Relaxed point defects in Cu3TaS4 (I-42m)

Each is one defect in a periodic cell, named by the atoms that it adds and removes. Nearby atoms may have rearranged, and its site needn't be the most stable one. Unless it was free, the lattice is the bulk crystal's, which may come from another functional.

One S vacancy (Cu18S23Ta6, charge +2), loosely relaxed in r2SCAN:
47
Lattice="2.662 -7.9859 -5.2749 2.662 7.9859 -5.2749 7.9859 -2.662 5.2749" pbc="T T T"
Cu 5.284 -2.63 -7.803
S 6.662 -4.012 -6.609
S 9.332 -1.364 -6.591
S 3.979 3.985 -6.561
S 3.921 -1.398 -6.444
Ta 5.328 0.043 -5.413
Ta 5.311 -5.344 -5.298
Cu 7.964 -2.667 -5.285
Ta 10.659 -0.019 -5.263
S 6.568 -1.26 -4.043
S 4.025 1.243 -4.007
S 9.198 1.252 -3.997
S 6.566 3.899 -3.956
S 6.685 -6.559 -3.919
S 4.086 -3.966 -3.909
S 9.371 -3.918 -3.939
S 11.976 -1.402 -3.926
S 3.927 6.623 -3.932
Cu 5.81 -8.455 -3.179
Cu 2.161 -4.808 -3.181
Cu 8.094 -5.288 -2.677
Cu 10.608 2.55 -2.734
Cu 7.953 5.241 -2.708
Cu 5.368 -2.624 -2.602
Cu 2.659 0.005 -2.621
Cu 7.882 -0.015 -2.621
Cu 5.285 2.565 -2.607
Cu 10.685 -2.674 -2.501
S 9.293 -6.684 -1.351
S 6.754 -3.945 -1.386
S 9.309 3.935 -1.367
S 4.008 -1.331 -1.342
S 9.305 -1.277 -1.337
S 1.305 1.303 -1.327
S 6.618 1.304 -1.252
Ta 2.67 -2.644 0.005
Ta 8.01 -2.62 0.023
Cu 10.629 -0.004 0.025
Ta 7.986 2.655 0.027
Cu 10.614 5.279 -0.041
Cu 10.52 -5.477 0.13
Cu 5.251 -0.037 0.064
Cu 5.851 -4.768 0.466
S 9.303 -3.979 1.374
S 6.643 -1.33 1.358
S 9.341 1.357 1.374
Cu 8.008 -0.002 2.625

One S vacancy (Cu18S23Ta6, charge -1, atomic moments summing to 0.7 μB), loosely relaxed in r2SCAN:
47
Lattice="2.662 -7.9859 -5.2749 2.662 7.9859 -5.2749 7.9859 -2.662 5.2749" pbc="T T T"
Cu 5.386 -2.666 -7.933
Cu 5.713 2.197 -7.454
Cu 7.535 0.436 -7.447
S 9.262 -1.209 -6.673
S 4.079 3.917 -6.666
S 6.678 -4.004 -6.574
S 4.117 -1.291 -6.604
Cu 7.52 2.211 -5.653
Ta 5.496 0.215 -5.433
Cu 8.048 -2.611 -5.303
Ta 5.327 -5.331 -5.248
Cu 2.793 -2.66 -5.247
S 6.63 -1.288 -4.039
S 9.277 1.323 -4.049
S 4.028 1.354 -4.025
S 6.665 3.925 -4.036
S 6.578 -6.665 -3.851
S 4.02 -4.049 -3.866
S 9.361 -3.972 -3.948
S 12.052 -1.275 -3.92
S 4.056 6.695 -3.931
Cu 7.985 -5.279 -2.652
Cu 2.678 0.043 -2.689
Cu 7.937 0.015 -2.696
Cu 5.328 2.649 -2.663
Cu 7.889 5.344 -2.682
Cu 5.402 -2.638 -2.63
Cu 10.729 -2.632 -2.61
S 3.98 -1.324 -1.356
S 9.274 -1.336 -1.368
S 9.315 3.99 -1.395
S 9.344 -6.594 -1.302
S 6.58 -4.071 -1.281
S 1.339 1.331 -1.33
S 6.632 1.321 -1.306
Cu 10.63 0.008 -0.051
Ta 8.023 -7.986 -0.009
Ta 2.661 -2.669 -0.015
Ta 7.947 -2.687 -0.041
Cu 5.24 0.021 0.034
Ta 7.994 2.671 -0.025
Cu 10.625 5.286 -0.003
S 9.326 -3.97 1.286
S 6.66 -1.327 1.311
S 9.315 1.346 1.318
Cu 8.017 -5.401 2.585
Cu 7.97 0.018 2.661

One Cu vacancy (Cu17S24Ta6, charge -1), loosely relaxed in r2SCAN:
47
Lattice="2.662 -7.9859 -5.2749 2.662 7.9859 -5.2749 7.9859 -2.662 5.2749" pbc="T T T"
Cu 5.35 -2.661 -7.946
Cu 7.964 -0.031 -7.923
S 6.669 -3.99 -6.604
S 3.994 -1.343 -6.64
S 9.311 -1.345 -6.61
S 6.642 1.333 -6.648
S 3.976 3.977 -6.619
Ta 5.328 -5.336 -5.287
Cu 7.99 -2.665 -5.276
Cu 2.665 -2.622 -5.273
Ta 5.328 -0.011 -5.313
Cu 7.964 2.642 -5.299
Cu 2.664 2.667 -5.27
Ta 5.33 5.304 -5.287
S 3.999 -3.977 -3.963
S 6.652 -1.323 -3.957
S 11.935 -1.288 -3.956
S 4.008 1.315 -3.973
S 4.037 6.614 -3.98
S 6.657 -6.66 -3.937
S 9.326 -3.974 -3.94
S 9.3 1.348 -3.948
S 6.672 3.979 -3.945
Cu 2.649 -5.313 -2.676
Cu 8.008 -5.322 -2.662
Cu 7.989 0 -2.651
Cu 5.325 -2.653 -2.632
Cu 10.655 -2.632 -2.636
Cu 2.674 0.022 -2.625
Cu 5.32 2.66 -2.643
Cu 10.617 2.684 -2.596
Cu 8.002 5.296 -2.606
S 9.327 -6.629 -1.311
S 6.651 -4.009 -1.34
S 4.01 -1.317 -1.319
S 9.3 -1.329 -1.307
S 1.363 1.347 -1.318
S 6.63 1.303 -1.342
S 9.282 3.965 -1.279
Ta 7.979 -7.982 -0.003
Ta 7.971 -2.677 0.009
Cu 5.344 -0.005 0.024
Ta 7.969 2.644 -0.002
S 9.316 1.329 1.336
S 9.309 -3.98 1.359
S 6.667 -1.346 1.363
Cu 8.004 0.004 2.675

One Ta vacancy (Cu18S24Ta5, charge -5), relaxed in r2SCAN:
47
Lattice="2.662 -7.9859 -5.2749 2.662 7.9859 -5.2749 7.9859 -2.662 5.2749" pbc="T T T"
Cu 5.242 -2.601 -7.843
Cu 7.952 0.064 -7.85
S 6.656 -3.943 -6.562
S 9.323 -1.351 -6.624
S 4.026 -1.274 -6.573
S 6.631 1.288 -6.578
S 3.972 3.963 -6.605
Cu 2.768 -2.617 -5.365
Cu 7.902 2.601 -5.356
Ta 5.321 -5.328 -5.321
Ta 10.62 -0.023 -5.256
Ta 5.315 5.294 -5.287
Cu 13.273 -2.68 -5.214
Cu 7.952 -2.545 -5.17
Cu 2.716 2.602 -5.142
S 6.665 -6.65 -3.979
S 4.038 -4.005 -3.968
S 9.327 -3.987 -3.989
S 6.609 -1.262 -3.982
S 4.047 1.297 -3.974
S 9.322 1.352 -3.952
S 11.95 -1.316 -3.901
S 6.642 3.986 -3.93
S 4.019 6.634 -3.936
Cu 8.008 -5.317 -2.67
Cu 5.449 -2.612 -2.691
Cu 7.953 -0.054 -2.72
Cu 2.699 0.112 -2.707
Cu 2.762 -5.367 -2.582
Cu 5.218 2.615 -2.644
Cu 10.652 -2.714 -2.524
S 3.953 -1.365 -1.366
S 6.647 1.31 -1.352
S 9.295 -6.659 -1.293
S 6.674 -4.013 -1.3
S 9.304 -1.295 -1.288
S 1.272 1.293 -1.315
S 9.332 3.999 -1.349
Cu 5.288 -0.022 -0.06
Ta 8.008 -2.67 -0.007
Ta 7.967 2.648 -0.034
S 9.353 -3.988 1.313
S 6.655 -1.311 1.31
S 9.292 1.351 1.308
Cu 8.02 -5.315 2.623
Cu 5.336 -2.661 2.612
Cu 7.978 0.021 2.654

One Ta vacancy (Cu18S24Ta5, charge -3, atomic moments summing to 1.6 μB), loosely relaxed in r2SCAN:
47
Lattice="2.662 -7.9859 -5.2749 2.662 7.9859 -5.2749 7.9859 -2.662 5.2749" pbc="T T T"
Cu 5.205 -2.609 -7.843
S 6.614 -3.971 -6.575
S 9.294 -1.346 -6.618
S 4.071 -1.227 -6.555
S 6.64 1.329 -6.638
S 3.992 3.954 -6.614
Cu 2.756 -2.55 -5.392
Cu 7.924 2.562 -5.355
Ta 5.304 -5.349 -5.291
Ta 10.614 -0.013 -5.275
Ta 5.312 5.286 -5.269
Cu 13.274 -2.69 -5.215
Cu 7.881 -2.558 -5.196
Cu 2.75 2.556 -5.169
S 6.683 -6.663 -3.979
S 4.02 -3.965 -3.981
S 9.3 -3.967 -3.988
S 6.602 -1.269 -3.944
S 11.931 -1.319 -3.929
S 4.07 1.319 -3.918
S 9.318 1.345 -3.938
S 6.659 3.97 -3.935
S 4.004 6.615 -3.932
Cu 2.761 -5.358 -2.663
Cu 8.013 -5.317 -2.662
Cu 5.421 -2.611 -2.665
Cu 7.956 -0.083 -2.694
Cu 2.709 0.127 -2.682
Cu 5.289 -7.914 -2.611
Cu 5.249 2.633 -2.597
Cu 10.653 -2.756 -2.543
S 9.31 -6.648 -1.291
S 6.647 -4.024 -1.321
S 3.946 -1.352 -1.337
S 9.341 -1.303 -1.311
S 1.267 1.297 -1.314
S 6.69 1.327 -1.329
S 9.327 3.99 -1.344
Cu 5.324 -0.022 -0.058
Ta 7.995 -2.662 -0.035
Ta 7.989 2.662 0.005
S 9.332 -3.959 1.315
S 6.662 -1.336 1.314
S 9.329 1.32 1.305
Cu 8.023 -5.323 2.632
Cu 5.316 -2.661 2.631
Cu 7.974 0.031 2.642

One Ta vacancy (Cu18S24Ta5, charge -1, atomic moments summing to 3.3 μB), relaxed in r2SCAN:
47
Lattice="2.662 -7.9859 -5.2749 2.662 7.9859 -5.2749 7.9859 -2.662 5.2749" pbc="T T T"
Cu 5.23 -2.582 -7.874
S 6.627 -3.97 -6.595
S 4.056 -1.274 -6.55
S 9.295 -1.292 -6.638
S 6.595 1.291 -6.623
S 3.991 3.944 -6.622
Cu 7.917 2.504 -5.36
Ta 5.315 -5.335 -5.283
Cu 2.745 -2.544 -5.319
Ta 5.322 5.276 -5.283
Cu 13.262 -2.689 -5.241
Cu 7.895 -2.535 -5.236
Cu 2.752 2.557 -5.183
S 6.695 -6.647 -3.975
S 9.284 -3.939 -3.986
S 6.602 -1.262 -3.982
S 4.012 6.625 -3.968
S 4.039 -3.959 -3.946
S 11.933 -1.308 -3.949
S 4.047 1.282 -3.945
S 9.3 1.307 -3.924
S 6.649 3.942 -3.948
Cu 2.761 -5.361 -2.655
Cu 8.015 -5.304 -2.65
Cu 5.465 -2.598 -2.665
Cu 7.93 -0.117 -2.656
Cu 7.941 5.323 -2.657
Cu 5.27 -7.87 -2.646
Cu 10.685 -2.79 -2.571
Cu 2.72 0.115 -2.635
Cu 5.227 2.612 -2.642
S 9.345 -6.602 -1.289
S 6.626 -4.043 -1.298
S 3.981 -1.362 -1.319
S 9.35 -1.336 -1.314
S 1.276 1.318 -1.309
S 6.689 1.352 -1.317
S 9.3 3.995 -1.344
Ta 7.973 -7.967 -0.016
Ta 7.978 -2.668 -0.02
Cu 5.351 -0.02 -0.035
Ta 7.99 2.674 0.027
S 9.314 -3.948 1.349
S 6.668 -1.335 1.334
S 9.352 1.328 1.322
Cu 7.998 -5.337 2.636
Cu 7.974 0.05 2.641

One Ta vacancy (Cu18S24Ta5, charge -4, atomic moments summing to 0.8 μB), relaxed in r2SCAN:
47
Lattice="2.662 -7.9859 -5.2749 2.662 7.9859 -5.2749 7.9859 -2.662 5.2749" pbc="T T T"
Cu 5.226 -2.591 -7.83
Cu 7.94 0.073 -7.838
S 6.658 -3.926 -6.567
S 9.31 -1.345 -6.624
S 6.61 1.306 -6.586
S 3.983 3.965 -6.619
S 4.038 -1.254 -6.54
Cu 2.75 -2.605 -5.366
Cu 7.904 2.586 -5.355
Ta 5.326 -5.35 -5.336
Ta 10.623 -0.019 -5.267
Ta 5.313 5.289 -5.28
Cu 13.269 -2.686 -5.216
Cu 7.934 -2.534 -5.165
Cu 2.745 2.585 -5.162
S 6.657 -6.66 -3.975
S 4.042 -4.013 -3.999
S 9.331 -3.98 -3.98
S 9.319 1.345 -3.952
S 6.602 -1.268 -3.949
S 11.944 -1.319 -3.914
S 4.059 1.325 -3.923
S 6.649 3.977 -3.935
S 4.013 6.629 -3.935
Cu 8.01 -5.325 -2.675
Cu 5.434 -2.636 -2.693
Cu 7.953 -0.058 -2.709
Cu 2.71 0.112 -2.691
Cu 2.76 -5.362 -2.619
Cu 5.231 2.635 -2.599
Cu 10.66 -2.722 -2.515
S 3.955 -1.375 -1.363
S 9.327 4 -1.355
S 9.302 -6.661 -1.303
S 6.663 -4.027 -1.314
S 9.326 -1.283 -1.299
S 1.26 1.288 -1.333
S 6.66 1.313 -1.329
Cu 5.286 -0.029 -0.053
Ta 8.006 -2.673 -0.033
Ta 7.98 2.659 -0.025
S 9.335 -3.972 1.32
S 6.66 -1.328 1.297
S 9.326 1.347 1.303
Cu 8.013 -5.32 2.623
Cu 5.324 -2.656 2.612
Cu 7.979 0.031 2.627

One Ta vacancy (Cu18S24Ta5, charge -2, atomic moments summing to 2.5 μB), relaxed in r2SCAN:
47
Lattice="2.662 -7.9859 -5.2749 2.662 7.9859 -5.2749 7.9859 -2.662 5.2749" pbc="T T T"
Cu 5.231 -2.593 -7.88
S 6.623 1.304 -6.662
S 6.618 -3.975 -6.589
S 4.043 -1.275 -6.578
S 9.31 -1.319 -6.632
S 3.986 3.954 -6.619
Cu 7.919 2.511 -5.366
Ta 5.308 -5.347 -5.285
Cu 2.747 -2.54 -5.328
Ta 5.328 5.273 -5.285
Cu 13.256 -2.702 -5.213
Cu 7.87 -2.534 -5.233
Cu 2.759 2.553 -5.181
S 6.699 -6.655 -3.982
S 4.031 -3.97 -3.955
S 9.281 -3.936 -3.989
S 6.6 -1.258 -3.959
S 4.026 6.618 -3.956
S 11.921 -1.305 -3.94
S 4.055 1.305 -3.918
S 9.304 1.319 -3.931
S 6.666 3.954 -3.949
Cu 2.749 -5.359 -2.663
Cu 8.019 -5.309 -2.657
Cu 5.448 -2.603 -2.663
Cu 7.935 -0.091 -2.661
Cu 7.966 5.323 -2.655
Cu 5.295 -7.89 -2.644
Cu 10.661 -2.77 -2.568
Cu 2.713 0.127 -2.65
Cu 5.248 2.631 -2.621
S 9.341 -6.611 -1.286
S 6.631 -4.039 -1.311
S 3.967 -1.359 -1.333
S 9.34 -1.314 -1.314
S 1.267 1.292 -1.295
S 6.693 1.359 -1.316
S 9.305 3.988 -1.333
Cu 5.345 -0.025 -0.052
Ta 7.963 -7.973 -0.013
Ta 7.982 -2.668 -0.027
Ta 7.991 2.672 0.035
S 9.31 -3.951 1.344
S 6.67 -1.332 1.326
S 9.346 1.317 1.329
Cu 7.998 -5.331 2.64
Cu 7.975 0.033 2.659

One interstitial S atom (Cu18S25Ta6, charge -2), loosely relaxed in r2SCAN:
49
Lattice="2.662 -7.9859 -5.2749 2.662 7.9859 -5.2749 7.9859 -2.662 5.2749" pbc="T T T"
Cu 5.478 -2.401 -7.866
Cu 5.35 2.638 -7.878
S 9.448 -1.209 -6.756
S 3.956 -1.255 -6.663
S 6.697 -3.853 -6.629
S 6.699 1.336 -6.567
S 4.047 3.983 -6.58
Ta 5.046 -5.128 -5.553
Cu 8.022 -2.392 -5.419
Ta 5.336 -0.008 -5.295
Cu 2.661 2.735 -5.234
Cu 2.937 -2.567 -5.149
Ta 10.655 -0.053 -5.112
S 6.213 -6.477 -4.206
S 9.303 -3.749 -4.058
S 4.084 6.727 -4.084
S 3.964 1.304 -4.002
S 6.737 4.014 -4.04
S 6.628 -1.345 -3.935
S 4.047 -3.979 -3.819
S 12.022 -1.41 -3.843
S 9.316 1.296 -3.82
Cu 8.113 -5.37 -3.101
Cu 5.154 2.889 -2.886
Cu 5.296 -7.953 -2.675
Cu 10.51 -2.538 -2.551
Cu 7.911 -0.023 -2.583
Cu 2.686 0.053 -2.566
Cu 5.469 -2.728 -2.486
Cu 10.632 2.673 -2.509
Cu 8.005 5.109 -2.43
S 6.572 1.553 -1.682
S 6.796 -4.309 -1.536
S 1.126 1.247 -1.413
S 4.125 -1.28 -1.336
S 9.243 -1.254 -1.203
S 9.151 3.701 -1.121
S 9.399 -6.649 -0.832
Cu 5.074 0.55 -0.353
Ta 8.159 -3.035 -0.109
Ta 2.757 -2.635 -0.058
Cu 10.447 5.214 -0.066
Cu 5.479 -5.384 -0.007
Ta 7.563 2.304 0.31
S 6.753 -2.126 1.234
S 9.559 1.529 1.377
S 9.467 -4.115 1.468
S 6.411 0.634 1.53
Cu 8.315 0.429 2.87

One interstitial S atom (Cu18S25Ta6, charge -1, atomic moments summing to 0.8 μB), loosely relaxed in r2SCAN:
49
Lattice="2.662 -7.9859 -5.2749 2.662 7.9859 -5.2749 7.9859 -2.662 5.2749" pbc="T T T"
Cu 5.423 -2.502 -7.877
Cu 7.914 -0.002 -7.901
Cu 5.349 2.636 -7.878
S 9.452 -1.233 -6.776
S 3.961 -1.285 -6.659
S 6.706 -3.878 -6.612
S 6.693 1.346 -6.554
S 4.04 3.971 -6.578
Ta 5.09 -5.139 -5.491
Cu 7.974 -2.328 -5.43
Ta 5.32 -0.004 -5.299
Cu 2.905 -2.612 -5.177
Cu 2.649 2.714 -5.247
Ta 10.643 -0.108 -5.108
S 6.209 -6.511 -4.127
S 9.295 -3.661 -4.086
S 3.966 1.315 -3.998
S 6.733 4.001 -4.038
S 4.06 6.679 -4.036
S 12.059 -1.429 -3.855
S 6.604 -1.319 -3.916
S 4.048 -3.973 -3.807
S 9.359 1.324 -3.845
Cu 8.068 -5.278 -3.158
Cu 5.2 2.843 -2.838
Cu 10.56 -2.549 -2.552
Cu 2.697 0.032 -2.597
Cu 7.959 0.006 -2.635
Cu 5.459 -2.716 -2.474
Cu 10.665 2.685 -2.516
Cu 8.022 5.097 -2.452
S 6.587 1.502 -1.657
S 6.802 -4.279 -1.521
S 1.187 1.26 -1.4
S 4.103 -1.288 -1.327
S 9.255 -1.254 -1.242
S 9.192 3.707 -1.129
S 9.395 -6.703 -0.846
Cu 5.011 0.568 -0.331
Ta 8.159 -2.991 -0.107
Cu 10.526 5.205 -0.064
Cu 5.481 -5.375 -0.009
Ta 2.738 -2.651 -0.047
Ta 7.6 2.435 0.252
S 6.773 -2.062 1.258
S 9.468 -4.114 1.435
S 9.493 1.457 1.376
S 6.42 0.771 1.497
Cu 8.207 0.37 2.883

One interstitial Cu atom (Cu19S24Ta6, charge +1), loosely relaxed in r2SCAN:
49
Lattice="2.662 -7.9859 -5.2749 2.662 7.9859 -5.2749 7.9859 -2.662 5.2749" pbc="T T T"
Cu 7.953 0.026 -7.891
Cu 5.388 -2.602 -7.823
S 6.672 -3.991 -6.576
S 3.946 -1.342 -6.601
S 9.279 -1.297 -6.583
S 6.631 1.35 -6.583
S 3.959 4.004 -6.587
Cu 2.722 -7.915 -5.251
Ta 5.317 -5.329 -5.272
Cu 7.934 -2.592 -5.263
Ta 5.297 -0.004 -5.283
Ta 5.316 5.328 -5.271
Cu 7.999 2.626 -5.249
S 3.963 1.339 -3.97
S 6.685 4.018 -3.955
S 6.644 -6.653 -3.931
S 3.99 -3.991 -3.945
S 9.27 -3.925 -3.935
S 6.612 -1.302 -3.905
S 12.008 -1.275 -3.944
S 9.331 1.335 -3.91
S 3.996 6.662 -3.938
Cu 5.242 2.747 -2.754
Cu 7.982 -5.302 -2.662
Cu 10.723 -2.671 -2.723
Cu 2.686 -0.005 -2.659
Cu 2.659 -5.28 -2.596
Cu 5.304 -2.664 -2.618
Cu 7.986 0.005 -2.645
Cu 10.622 2.687 -2.597
Cu 7.903 5.291 -2.52
S 1.353 1.337 -1.372
S 6.633 1.423 -1.354
S 9.286 -6.636 -1.339
S 6.612 -4.04 -1.345
S 9.309 -1.398 -1.319
S 3.989 -1.32 -1.317
S 9.363 4.076 -1.3
Ta 7.977 -7.971 0.006
Cu 10.623 -5.349 0
Ta 7.968 -2.773 0.003
Cu 5.3 0.016 -0.012
Cu 7.969 0.018 0.004
Cu 10.615 0.04 0.015
Ta 7.965 2.79 -0.005
S 6.64 -1.397 1.33
S 9.325 -4.02 1.359
S 9.282 1.438 1.359
Cu 7.963 0.003 2.68

One interstitial Ta atom (Cu18S24Ta7, charge +3), loosely relaxed in r2SCAN:
49
Lattice="2.662 -7.9859 -5.2749 2.662 7.9859 -5.2749 7.9859 -2.662 5.2749" pbc="T T T"
Cu 5.333 -2.652 -8.015
Cu 7.693 -0.028 -7.67
S 6.635 -3.999 -6.669
S 9.297 -1.361 -6.667
S 4.018 -1.305 -6.705
S 6.618 1.476 -6.506
S 3.717 3.687 -6.507
Ta 5.358 -5.308 -5.272
Cu 7.932 -2.703 -5.335
Cu 2.782 -2.558 -5.257
Ta 5.31 -0.007 -5.294
Cu 2.689 -7.872 -5.214
S 6.596 4.118 -4.104
S 4.094 6.592 -4.087
S 9.289 -3.982 -3.981
S 6.658 -1.334 -3.979
S 6.682 -6.708 -3.854
S 4.046 -3.97 -3.936
S 12.018 -1.252 -3.906
S 4.004 1.301 -3.928
S 9.412 1.38 -3.907
Cu 8.058 -0.027 -2.772
Cu 10.651 -2.633 -2.718
Cu 5.323 2.718 -2.72
Cu 8.057 -5.317 -2.596
Cu 2.644 -5.127 -2.572
Cu 5.347 -2.626 -2.604
Cu 2.686 0.023 -2.58
Cu 8.026 5.067 -2.423
S 6.809 1.452 -1.523
S 9.181 -1.454 -1.373
S 6.672 -3.983 -1.319
S 4.138 -1.186 -1.255
S 1.355 1.36 -1.297
S 9.347 -6.59 -1.214
S 9.473 3.96 -1.218
Ta 2.564 -2.737 -0.397
Ta 8.006 -7.971 0.022
Cu 5.648 0.373 -0.007
Ta 8.019 2.666 0.027
Cu 5.442 -5.293 0.056
Ta 7.962 -2.701 0.064
Cu 10.386 -0.28 0.112
Ta 4.031 -1.287 1.296
S 9.374 -3.981 1.374
S 6.574 -1.282 1.41
S 9.264 1.276 1.375
Cu 8.208 -5.35 2.747
Cu 7.925 0.031 2.745

One interstitial Ta atom (Cu18S24Ta7, charge +2, atomic moments summing to 0.7 μB), loosely relaxed in r2SCAN:
49
Lattice="2.662 -7.9859 -5.2749 2.662 7.9859 -5.2749 7.9859 -2.662 5.2749" pbc="T T T"
Cu 5.36 -2.656 -8.004
Cu 7.675 -0.007 -7.682
S 9.285 -1.355 -6.67
S 4.022 -1.309 -6.71
S 6.638 -4.017 -6.648
S 6.608 1.482 -6.497
S 3.718 3.702 -6.493
Ta 5.324 -5.323 -5.271
Cu 7.936 -2.699 -5.337
Cu 2.782 -2.555 -5.261
Ta 5.307 -0.01 -5.298
Cu 2.686 -7.86 -5.201
S 6.633 4.099 -4.093
S 4.079 6.627 -4.072
S 9.298 -3.97 -3.983
S 6.66 -1.334 -3.985
S 6.66 -6.683 -3.874
S 4.031 -3.961 -3.928
S 12.002 -1.239 -3.906
S 3.998 1.295 -3.929
S 9.414 1.365 -3.916
Cu 8.054 -0.03 -2.765
Cu 10.647 -2.624 -2.703
Cu 5.326 2.716 -2.73
Cu 8.063 -5.324 -2.62
Cu 2.638 -5.119 -2.562
Cu 5.357 -2.634 -2.61
Cu 2.69 0.011 -2.576
Cu 8.026 5.056 -2.419
S 6.801 1.449 -1.519
S 9.188 -1.441 -1.356
S 6.678 -4.003 -1.344
S 4.138 -1.21 -1.259
S 1.343 1.35 -1.315
S 9.349 -6.593 -1.23
S 9.475 3.96 -1.208
Ta 2.575 -2.725 -0.361
Ta 8.006 -7.97 -0.001
Cu 5.649 0.367 -0.004
Ta 8.013 2.667 0.023
Cu 5.452 -5.294 0.055
Ta 7.951 -2.73 0.058
Cu 10.389 -0.255 0.121
Ta 4.046 -1.27 1.308
S 9.38 -3.99 1.38
S 6.606 -1.314 1.39
S 9.268 1.296 1.382
Cu 8.198 -5.351 2.747
Cu 7.926 0.029 2.728

S in place of one Cu atom (Cu17S25Ta6, charge +1), relaxed in r2SCAN:
48
Lattice="2.662 -7.9859 -5.2749 2.662 7.9859 -5.2749 7.9859 -2.662 5.2749" pbc="T T T"
S 6.925 -1.55 -8.604
Cu 5.221 -2.736 -7.613
Cu 8.144 0.105 -7.603
S 3.964 3.99 -6.665
S 3.893 -1.265 -6.566
S 6.603 1.404 -6.613
S 6.761 -4.031 -6.548
S 9.419 -1.425 -6.539
Ta 5.313 -5.311 -5.29
Ta 5.313 0.025 -5.275
Cu 7.995 -2.638 -5.227
S 3.535 7.151 -5.069
S 3.949 -3.957 -4.027
S 4.035 1.415 -3.981
S 9.198 1.36 -4.024
S 6.588 4.094 -4.027
S 6.581 -6.707 -3.943
S 9.307 -3.997 -3.929
S 6.655 -1.304 -3.947
S 11.905 -1.252 -3.912
Cu 2.683 0.071 -2.755
Cu 7.969 -5.384 -2.689
Cu 2.66 -5.277 -2.705
Cu 5.316 -2.677 -2.711
Cu 10.573 -2.599 -2.664
Cu 10.598 2.591 -2.725
Cu 5.42 2.697 -2.658
Cu 7.977 0.03 -2.628
S 1.421 1.486 -1.5
S 9.322 -6.66 -1.377
S 6.644 -4 -1.406
S 3.969 -1.324 -1.449
S 9.156 3.825 -1.429
S 9.292 -1.282 -1.289
S 6.57 1.255 -1.32
Ta 2.539 -2.531 -0.113
Ta 7.982 -7.94 0.013
Cu 10.514 -5.295 -0.02
Cu 5.247 -5.191 -0.044
Ta 7.934 -2.659 -0.038
Cu 5.182 -0.035 -0.029
Cu 10.634 0.082 -0.009
Ta 7.907 2.604 -0.002
S 9.256 -3.953 1.333
S 6.603 -1.318 1.284
S 9.379 1.413 1.351
Cu 7.971 0.042 2.499
Cu 5.349 -2.712 2.583

S in place of one Ta atom (Cu18S25Ta5, charge +1), loosely relaxed in r2SCAN:
48
Lattice="2.662 -7.9859 -5.2749 2.662 7.9859 -5.2749 7.9859 -2.662 5.2749" pbc="T T T"
Cu 5.276 -2.606 -7.894
Cu 7.952 0.024 -7.871
Cu 5.369 2.611 -7.873
S 6.648 -4.004 -6.626
S 4.021 -1.296 -6.596
S 9.327 -1.329 -6.602
S 6.631 1.28 -6.564
S 3.992 3.964 -6.611
Ta 5.327 -5.345 -5.282
Cu 2.746 -2.597 -5.296
Cu 7.912 -2.608 -5.269
S 5.339 0.041 -5.255
Cu 2.693 2.603 -5.255
Cu 7.927 2.647 -5.313
Ta 5.323 5.305 -5.287
S 9.278 -3.935 -3.951
S 6.603 -1.294 -3.968
S 4.016 1.282 -3.977
S 9.321 1.327 -3.973
S 4.015 6.642 -3.954
S 6.649 -6.671 -3.923
S 4.004 -4.013 -3.939
S 11.993 -1.326 -3.948
S 6.647 3.99 -3.938
Cu 8.013 -5.33 -2.67
Cu 2.687 0.025 -2.673
Cu 7.956 -0.035 -2.701
Cu 5.276 2.618 -2.683
Cu 10.695 -2.711 -2.617
Cu 5.338 -2.595 -2.644
Cu 10.652 2.647 -2.634
Cu 7.988 5.305 -2.628
S 6.62 -4.012 -1.367
S 9.3 -1.325 -1.357
S 9.348 -6.594 -1.301
S 3.981 -1.305 -1.306
S 1.325 1.301 -1.336
S 6.673 1.348 -1.325
S 9.3 3.956 -1.299
Ta 8.01 -7.98 -0.01
Ta 7.95 -2.661 -0.029
Cu 5.364 0.011 0.006
Cu 10.641 5.298 0.007
Ta 7.981 2.654 0.054
S 9.283 -3.971 1.312
S 6.663 -1.339 1.349
S 9.355 1.296 1.35
Cu 7.964 0.021 2.674

S in place of one Ta atom (Cu18S25Ta5, charge -3), relaxed in r2SCAN:
48
Lattice="2.662 -7.9859 -5.2749 2.662 7.9859 -5.2749 7.9859 -2.662 5.2749" pbc="T T T"
Cu 5.316 0.02 -10.475
Cu 5.343 -2.567 -7.855
Cu 5.395 2.657 -7.836
S 9.371 -1.323 -6.663
S 6.699 -3.949 -6.617
S 3.925 -1.385 -6.555
S 6.728 1.378 -6.646
S 3.984 4.003 -6.613
Ta 5.338 -5.307 -5.337
Cu 8.136 -2.691 -5.303
Ta 10.64 -0.014 -5.259
S 4.901 -0.446 -4.844
S 6.676 -6.629 -4.013
S 4.021 -4.014 -3.983
S 6.666 3.999 -3.978
S 9.425 -3.994 -3.941
S 6.803 -1.551 -3.935
S 11.985 -1.291 -3.892
S 9.319 1.337 -3.943
S 3.804 1.463 -3.914
S 4.044 6.67 -3.942
Cu 7.94 -0.051 -2.751
Cu 8.013 -5.304 -2.72
Cu 5.271 2.645 -2.715
Cu 5.348 -7.904 -2.588
Cu 5.392 -2.726 -2.649
Cu 2.628 0.082 -2.607
Cu 10.624 2.668 -2.617
Cu 10.702 -2.619 -2.537
S 9.266 -6.667 -1.351
S 3.996 -1.35 -1.4
S 6.644 1.316 -1.398
S 6.729 -4.025 -1.297
S 9.298 -1.29 -1.319
S 1.254 1.349 -1.305
S 9.338 4.044 -1.324
Cu 5.313 -5.373 -0.065
Cu 5.305 -0.003 -0.082
Ta 7.985 2.657 -0.068
Cu 10.587 -5.39 -0.022
Ta 2.675 -2.655 -0.03
Ta 8.014 -2.666 0.005
Cu 10.584 0.098 0.017
S 6.656 -1.297 1.288
S 9.325 -3.992 1.362
S 9.292 1.428 1.36
Cu 5.359 -2.667 2.576
Cu 7.975 0.033 2.614
